Relaxed structures: Fm-3m TiC(100) on I4/mcm CuAl2(211)

8 cells of TiC(100) on 2 of CuAl2(211), with [010] along [11-3]; the film is strained by +1.9% and −3.6% in the plane and +0.7% along its normal. The learned potential PET-MAD placed the film on the substrate, for up to three pairs of terminations. DFT then relaxed up to 6 Å on each side of the interface, with the rest of the substrate held and the rest of the film rigid, and the same atoms of each slab alone.

The interface (40 Al, 48 C, 20 Cu and 48 Ti atoms), relaxed in r2SCAN+rVV10:
156
Lattice="3.5381 7.5546 0 -9.7322 0 0 0 0 38.4" pbc="T T F"
Cu -2.944 7.14 7.686
Cu 1.922 7.14 7.686
Al -8.951 0.107 8.138
Al -4.085 0.107 8.138
Al -4.053 3.017 8.057
Al 0.813 3.017 8.057
Al -6.763 5.007 8.246
Al -1.897 5.007 8.246
Al -6.51 1.858 8.462
Al -1.644 1.858 8.462
Cu -4.327 5.418 8.688
Cu 0.539 5.418 8.688
Cu -5.538 3.693 9.957
Cu -0.672 3.693 9.957
Al -3.153 7.131 10.18
Al 1.713 7.131 10.18
Al -4.322 1.485 10.481
Al 0.544 1.485 10.481
Al -3.124 4.081 10.599
Al 1.742 4.081 10.599
Al -5.64 6.038 10.853
Al -0.774 6.038 10.853
Cu -6.744 1.936 11.085
Cu -1.878 1.936 11.085
Cu -7.948 0.215 12.271
Cu -3.082 0.215 12.271
Al -5.523 3.683 12.485
Al -0.657 3.683 12.485
Al -3.171 5.612 12.778
Al 1.695 5.612 12.778
Al -5.53 0.647 12.884
Al -0.664 0.647 12.884
Al -8.058 2.58 13.139
Al -3.123 2.533 13.188
Cu -0.808 6.044 13.456
Cu -5.592 6.062 13.505
Cu -6.861 4.291 14.507
Cu -1.932 4.218 14.631
Al -7.73 0.24 14.8
Al -3.296 0.326 14.926
Al -4.399 4.23 14.885
Al -0.802 2.031 15.113
Al 0.513 4.921 15.161
Al 2.639 6.835 15.434
Al -5.599 1.833 15.615
Cu -8.071 2.581 15.636
Al -1.914 6.47 15.995
Cu -3.168 2.548 16.241
Cu -9.156 0.753 16.816
Al -4.871 5.959 16.755
Al -7.156 4.538 16.904
Al -1.108 3.941 16.982
Al 0.388 6.015 17.842
Al -6.972 0.239 17.904
Cu -4.42 0.889 17.851
Al -1.634 1.442 17.869
Al -5.021 3.477 17.872
Al 1.118 2.767 18.001
Cu -2.943 5.062 17.959
Cu 2.84 6.66 18.034
C -4.367 0.923 19.904
C -1.527 1.86 19.868
C -8.353 2.802 19.928
C -5.459 3.743 19.854
C -2.6 4.713 19.9
C 0.247 5.652 19.857
C -3.705 7.551 19.894
Ti -9.238 0.901 19.995
Ti -6.328 1.868 20.048
Ti -3.464 2.803 20.02
Ti -0.654 3.774 19.955
Ti -7.463 4.688 19.966
Ti -4.602 5.656 19.99
C -6.574 6.57 19.954
Ti -1.716 6.599 20.014
Ti 1.129 7.531 20.047
C -9.241 0.919 22.073
Ti -4.369 0.918 22.137
C -6.354 1.865 22.08
Ti -1.492 1.865 22.12
Ti -8.364 2.813 22.11
C -3.486 2.81 22.078
Ti -5.469 3.756 22.129
C -0.615 3.752 22.062
C -7.471 4.693 22.063
Ti -2.607 4.701 22.117
C -4.59 5.641 22.07
Ti 0.269 5.632 22.12
Ti -6.589 6.579 22.111
C -1.719 6.585 22.075
Ti -3.71 7.53 22.129
C 1.152 7.527 22.095
C -5.479 3.751 24.249
C 0.269 5.638 24.25
Ti -9.238 0.918 24.267
C -4.371 0.918 24.257
Ti -6.364 1.863 24.276
C -1.496 1.862 24.251
C -8.355 2.806 24.255
Ti -3.485 2.807 24.273
Ti -0.611 3.749 24.268
Ti -7.47 4.694 24.268
C -2.603 4.696 24.253
Ti -4.595 5.641 24.271
C -6.585 6.581 24.258
Ti -1.718 6.581 24.274
C -3.713 7.529 24.252
Ti 1.158 7.526 24.273
C -9.237 0.916 26.436
Ti -4.374 0.919 26.426
C -6.362 1.86 26.436
Ti -1.499 1.863 26.426
Ti -8.355 2.807 26.426
C -3.486 2.804 26.436
C -0.611 3.749 26.436
Ti -5.48 3.752 26.426
C -7.468 4.693 26.436
Ti -2.605 4.696 26.426
C -4.593 5.637 26.436
Ti 0.271 5.64 26.426
Ti -6.586 6.585 26.426
C -1.717 6.581 26.436
Ti -3.711 7.529 26.426
C 1.158 7.526 26.436
Ti -9.239 0.917 28.579
C -4.373 0.917 28.599
Ti -6.364 1.862 28.579
C -1.498 1.861 28.599
C -8.354 2.805 28.599
Ti -3.488 2.806 28.579
C -5.479 3.75 28.599
Ti -0.613 3.75 28.579
Ti -7.47 4.695 28.579
C -2.604 4.694 28.599
Ti -4.595 5.639 28.579
C 0.271 5.638 28.599
C -6.585 6.583 28.599
Ti -1.719 6.583 28.579
C -3.71 7.527 28.599
Ti 1.156 7.528 28.579
Ti -4.373 0.917 30.681
Ti -1.498 1.861 30.681
Ti -8.354 2.805 30.681
Ti -5.479 3.75 30.681
Ti -2.604 4.694 30.681
Ti 0.272 5.638 30.681
Ti -6.585 6.583 30.681
Ti -3.71 7.527 30.681
C -9.239 0.918 30.785
C -6.363 1.862 30.785
C -3.488 2.806 30.785
C -0.613 3.75 30.785
C -7.47 4.695 30.785
C -4.594 5.639 30.785
C -1.719 6.583 30.785
C 1.156 7.528 30.785

The strained slab of Fm-3m TiC(100) alone (48 C and 48 Ti atoms), relaxed in r2SCAN+rVV10:
96
Lattice="3.5381 7.5546 0 -9.7322 0 0 0 0 24" pbc="T T F"
C -4.376 0.895 6.549
C -1.501 1.839 6.549
C -8.358 2.783 6.549
C -5.482 3.728 6.549
C -2.607 4.672 6.549
C 0.268 5.616 6.549
C -6.588 6.561 6.549
C -3.713 7.505 6.549
Ti -9.241 0.894 6.65
Ti -6.366 1.839 6.65
Ti -3.491 2.783 6.65
Ti -0.616 3.727 6.65
Ti -7.472 4.672 6.65
Ti -4.597 5.616 6.65
Ti -1.722 6.56 6.65
Ti 1.153 7.505 6.65
C -9.242 0.894 8.734
C -6.366 1.839 8.734
C -3.491 2.783 8.734
C -0.616 3.727 8.734
C -7.473 4.672 8.734
C -4.597 5.616 8.734
C -1.722 6.56 8.734
C 1.153 7.505 8.734
Ti -4.376 0.894 8.769
Ti -1.5 1.839 8.769
Ti -8.357 2.783 8.769
Ti -5.482 3.727 8.769
Ti -2.607 4.672 8.769
Ti 0.269 5.616 8.769
Ti -6.588 6.56 8.769
Ti -3.713 7.505 8.769
Ti -9.242 0.894 10.922
C -4.376 0.894 10.906
Ti -6.366 1.838 10.922
C -1.501 1.839 10.906
C -8.358 2.783 10.906
Ti -3.491 2.783 10.922
C -5.482 3.727 10.906
Ti -0.616 3.727 10.922
Ti -7.473 4.671 10.922
C -2.607 4.671 10.906
Ti -4.597 5.616 10.922
C 0.268 5.616 10.906
C -6.589 6.56 10.906
Ti -1.722 6.56 10.922
C -3.713 7.504 10.906
Ti 1.153 7.504 10.922
C -9.24 0.892 13.092
Ti -4.377 0.895 13.082
C -6.365 1.836 13.092
Ti -1.502 1.84 13.082
Ti -8.358 2.784 13.082
C -3.489 2.781 13.092
Ti -5.483 3.728 13.082
C -0.614 3.725 13.092
C -7.471 4.67 13.092
Ti -2.608 4.673 13.082
C -4.596 5.614 13.092
Ti 0.268 5.617 13.082
Ti -6.589 6.561 13.082
C -1.72 6.558 13.092
Ti -3.714 7.506 13.082
C 1.155 7.502 13.092
Ti -9.242 0.894 15.235
Ti -6.367 1.838 15.235
Ti -3.491 2.783 15.235
Ti -0.616 3.727 15.235
Ti -7.473 4.671 15.235
Ti -4.598 5.615 15.235
Ti -1.722 6.56 15.235
Ti 1.153 7.504 15.235
C -4.376 0.893 15.255
C -1.501 1.838 15.255
C -8.357 2.782 15.255
C -5.482 3.726 15.255
C -2.607 4.671 15.255
C 0.268 5.615 15.255
C -6.588 6.559 15.255
C -3.713 7.504 15.255
Ti -4.376 0.893 17.337
Ti -1.5 1.838 17.337
Ti -8.357 2.782 17.337
Ti -5.482 3.726 17.337
Ti -2.607 4.671 17.337
Ti 0.269 5.615 17.337
Ti -6.588 6.559 17.337
Ti -3.713 7.504 17.337
C -9.242 0.894 17.441
C -6.366 1.838 17.441
C -3.491 2.783 17.441
C -0.616 3.727 17.441
C -7.473 4.671 17.441
C -4.597 5.616 17.441
C -1.722 6.56 17.441
C 1.153 7.504 17.441
